Relaxed point defects in Ta4SiC2 (Cmcm)

Each is one defect in a periodic cell, named by the atoms that it adds and removes. Nearby atoms may have rearranged, and its site needn't be the most stable one. Unless it was free, the lattice is the bulk crystal's, which may come from another functional.

Ge in place of one Ta atom (C20GeSi10Ta39), relaxed in r2SCAN:
70
Lattice="-8.2077 -5.1995 0 16.4155 0 0 0 0 11.0099" pbc="T T T"
Ta -4.907 -5.192 0.013
Ta 4.907 -5.192 0.013
C 8.208 -1.392 0.603
C -1.663 -1.404 0.691
C 1.663 -1.404 0.691
C 4.926 -1.42 0.701
C 11.489 -1.42 0.701
Ta -3.265 -2.787 1.238
Ta 3.265 -2.787 1.238
Ta 6.579 -2.781 1.2
Ta 9.837 -2.781 1.2
Ta 0 -2.701 1.2
Si -1.431 -4.229 2.752
Si 1.431 -4.229 2.752
Si -4.907 -4.064 2.752
Si 4.907 -4.064 2.752
Si 8.208 -4.078 2.752
Ge 8.208 -1.125 2.752
Ta 4.934 -0.76 2.752
Ta 11.481 -0.76 2.752
Ta 1.665 -0.75 2.752
Ta 14.75 -0.75 2.752
Ta -3.265 -2.787 4.267
Ta 3.265 -2.787 4.267
Ta 6.579 -2.781 4.305
Ta 9.837 -2.781 4.305
Ta 0 -2.701 4.305
C -1.663 -1.404 4.814
C 1.663 -1.404 4.814
C 4.926 -1.42 4.804
C 11.489 -1.42 4.804
C 8.208 -1.392 4.902
Ta -4.907 -5.192 5.492
Ta 4.907 -5.192 5.492
Ta 0 -0.013 5.521
Ta 6.58 -0.028 5.627
Ta 9.836 -0.028 5.627
C -3.282 -3.763 6.179
C 3.282 -3.763 6.179
C 6.548 -3.788 6.194
C 9.867 -3.788 6.194
C 0 -3.749 6.178
Ta -1.652 -2.39 6.721
Ta 1.652 -2.39 6.721
Ta 4.922 -2.405 6.724
Ta 11.493 -2.405 6.724
Ta 8.208 -2.46 6.753
Ta -6.552 -4.421 8.257
Ta -3.274 -4.403 8.257
Ta 0 -4.356 8.257
Ta 3.274 -4.403 8.257
Ta 6.552 -4.421 8.257
Si 0 -1.104 8.257
Si 3.297 -1.105 8.257
Si 6.581 -1.095 8.257
Si 9.835 -1.095 8.257
Si 13.119 -1.105 8.257
Ta 8.208 -2.46 9.762
Ta -1.652 -2.39 9.794
Ta 1.652 -2.39 9.794
Ta 4.922 -2.405 9.791
Ta 11.493 -2.405 9.791
C -3.282 -3.763 10.335
C 3.282 -3.763 10.335
C 6.548 -3.788 10.32
C 9.867 -3.788 10.32
C 0 -3.749 10.336
Ta 6.58 -0.028 10.888
Ta 9.836 -0.028 10.888
Ta 0 -0.013 10.994

Ge in place of one Si atom (C20GeSi9Ta40), relaxed in r2SCAN:
70
Lattice="-8.2077 -5.1995 0 16.4155 0 0 0 0 11.0099" pbc="T T T"
Ta 3.283 0 -0.001
Ta 13.133 0 -0.001
C -1.641 -1.424 0.677
C 1.641 -1.424 0.677
C 4.923 -1.419 0.682
C 8.208 -1.42 0.69
C 11.493 -1.419 0.682
Ta -3.287 -2.792 1.213
Ta 0 -2.789 1.214
Ta 3.287 -2.792 1.213
Ta 6.551 -2.77 1.21
Ta 9.864 -2.77 1.21
Si -4.931 -4.094 2.752
Si -1.644 -4.081 2.752
Si 1.644 -4.081 2.752
Si 4.931 -4.094 2.752
Ge 8.208 -4.116 2.752
Ta 1.664 -0.832 2.752
Ta 4.922 -0.782 2.752
Ta 8.208 -0.773 2.752
Ta 11.493 -0.782 2.752
Ta 14.752 -0.832 2.752
Ta -3.287 -2.792 4.292
Ta 0 -2.789 4.291
Ta 3.287 -2.792 4.292
Ta 6.551 -2.77 4.295
Ta 9.864 -2.77 4.295
C -1.641 -1.424 4.827
C 1.641 -1.424 4.827
C 4.923 -1.419 4.822
C 8.208 -1.42 4.815
C 11.493 -1.419 4.822
Ta -1.641 -5.197 5.51
Ta 1.641 -5.197 5.51
Ta 3.283 0 5.506
Ta 13.133 0 5.506
Ta 0 -0.016 5.553
C -3.287 -3.777 6.193
C 0 -3.777 6.193
C 3.287 -3.777 6.193
C 6.564 -3.774 6.189
C 9.851 -3.774 6.189
Ta -1.642 -2.416 6.727
Ta 1.642 -2.416 6.727
Ta 4.924 -2.41 6.729
Ta 8.208 -2.41 6.721
Ta 11.492 -2.41 6.729
Ta -6.565 -4.404 8.257
Ta -3.284 -4.412 8.257
Ta 0 -4.411 8.257
Ta 3.284 -4.412 8.257
Ta 6.565 -4.404 8.257
Si 0 -1.102 8.257
Si 3.281 -1.106 8.257
Si 6.568 -1.107 8.257
Si 9.848 -1.107 8.257
Si 13.135 -1.106 8.257
Ta -1.642 -2.416 9.788
Ta 1.642 -2.416 9.788
Ta 4.924 -2.41 9.786
Ta 8.208 -2.41 9.794
Ta 11.492 -2.41 9.786
C -3.287 -3.777 10.322
C 0 -3.777 10.322
C 3.287 -3.777 10.322
C 6.564 -3.774 10.326
C 9.851 -3.774 10.326
Ta -1.641 -5.197 11.005
Ta 1.641 -5.197 11.005
Ta 0 -0.016 10.962

Ge in place of one C atom (C19GeSi10Ta40), relaxed in r2SCAN:
70
Lattice="-8.2077 -5.1995 0 16.4155 0 0 0 0 11.0099" pbc="T T T"
Ta 0.004 -0.008 0.017
C -1.631 -1.433 0.686
C 1.638 -1.433 0.686
C 4.916 -1.409 0.678
C 11.506 -1.409 0.678
Ge 8.212 -1.241 0.757
Ta 6.456 -2.87 1.241
Ta 9.967 -2.871 1.241
Ta -3.289 -2.78 1.208
Ta 0.004 -2.807 1.186
Ta 3.296 -2.781 1.209
Si 8.211 -4.086 2.725
Ta 1.642 -0.8 2.749
Ta 14.781 -0.8 2.749
Si -4.897 -4.121 2.792
Si 4.904 -4.122 2.791
Si -1.668 -4.049 2.767
Si 1.675 -4.049 2.769
Ta 4.952 -0.797 2.769
Ta 11.47 -0.797 2.769
Ta 8.211 -0.667 3.065
Ta -3.287 -2.765 4.295
Ta 0.003 -2.804 4.303
Ta 3.295 -2.765 4.296
Ta 6.577 -2.804 4.305
Ta 9.846 -2.804 4.305
C -1.633 -1.424 4.818
C 1.64 -1.424 4.818
C 4.939 -1.422 4.831
C 11.484 -1.422 4.83
C 8.211 -1.452 4.962
Ta -4.926 -5.194 5.488
Ta 4.933 -5.195 5.489
Ta 0.004 -0.028 5.524
Ta 6.547 -0.009 5.592
Ta 9.876 -0.008 5.59
C -3.29 -3.766 6.17
C 0.004 -3.767 6.205
C 3.297 -3.766 6.171
C 6.573 -3.797 6.201
C 9.85 -3.797 6.201
Ta -1.649 -2.403 6.723
Ta 1.656 -2.403 6.723
Ta 4.941 -2.42 6.726
Ta 11.482 -2.421 6.726
Ta 8.211 -2.462 6.771
Ta -3.299 -4.384 8.226
Ta 3.306 -4.384 8.227
Si 0.004 -1.12 8.234
Si 3.31 -1.121 8.244
Si 13.112 -1.122 8.243
Ta -6.544 -4.461 8.254
Ta 6.551 -4.461 8.254
Ta 0.004 -4.385 8.261
Si 6.559 -1.075 8.252
Si 9.864 -1.076 8.252
Ta 8.211 -2.495 9.691
Ta -1.64 -2.37 9.769
Ta 1.647 -2.369 9.77
Ta 4.948 -2.421 9.77
Ta 11.475 -2.422 9.77
C 6.568 -3.8 10.319
C 9.855 -3.8 10.318
C -3.333 -3.73 10.294
C 0.003 -3.747 10.299
C 3.341 -3.729 10.295
Ta -1.845 -5.138 10.814
Ta 1.852 -5.139 10.812
Ta 3.267 -0.022 10.994
Ta 13.155 -0.021 10.995
